Relaxed crystal structures

Ce4Ni2C4N (Pmmm), relaxed in r2SCAN:
{"group": "Pmmm", "cell": {"a": 3.659, "b": 3.676, "c": 11.955}, "sites": [["Ce", "1a", 0, 0, 0], ["Ce", "1d", 0.5, 0, 0.5], ["Ce", "2r", 0, 0.5, 0.2889], ["Ni", "2t", 0.5, 0.5, 0.1063], ["C", "2s", 0.5, 0, 0.1797], ["C", "2s", 0.5, 0, 0.2968], ["N", "1g", 0, 0.5, 0.5]]}

Ce2B3C5 (Amm2), relaxed in r2SCAN:
{"group": "Amm2", "cell": {"a": 3.858, "b": 7.455, "c": 7.526}, "sites": [["Ce", "4d", 0, 0.2475, 0.24], ["C", "4e", 0.5, 0.1532, -0.0031], ["C", "2b", 0.5, 0, 0.1346], ["C", "2b", 0.5, 0, 0.3288], ["C", "2b", 0.5, 0, 0.6504], ["B", "4e", 0.5, 0.1413, 0.4936], ["B", "2b", 0.5, 0, 0.85]]}

CeB2C2 (I4/mcm), relaxed in r2SCAN:
{"group": "I4/mcm", "cell": {"a": 5.373, "c": 7.707}, "sites": [["Ce", "4a", 0, 0, 0.25], ["B", "8h", 0.3628, 0.8628, 0], ["C", "8h", 0.1615, 0.6615, 0]]}

Ce4B7C9 (Pmm2), relaxed in r2SCAN:
{"group": "Pmm2", "cell": {"a": 3.835, "b": 7.528, "c": 7.564}, "sites": [["Ce", "2g", 0, 0.2478, 0.243], ["Ce", "2g", 0, 0.2501, 0.7432], ["C", "2h", 0.5, 0.1534, 0.9988], ["C", "1c", 0.5, 0, 0.1342], ["C", "1c", 0.5, 0, 0.3266], ["C", "1c", 0.5, 0, 0.6502], ["B", "2h", 0.5, 0.138, 0.4903], ["B", "1c", 0.5, 0, 0.8503], ["C", "2h", 0.5, 0.3389, 0.4945], ["B", "1d", 0.5, 0.5, 0.6342], ["B", "1d", 0.5, 0.5, 0.3587], ["C", "1d", 0.5, 0.5, 0.1579], ["C", "1d", 0.5, 0.5, 0.8371], ["B", "2h", 0.5, 0.3595, 0.9996]]}

CeB2C2 (Pbam), relaxed in r2SCAN:
{"group": "Pbam", "cell": {"a": 5.336, "b": 10.295, "c": 4.042}, "sites": [["Ce", "4g", 0.148, 0.146, 0], ["C", "4h", 0.3935, 0.0448, 0.5], ["C", "4h", 0.2978, 0.3094, 0.5], ["B", "4h", 0.3567, 0.464, 0.5], ["B", "4h", 0.4876, 0.19, 0.5]]}
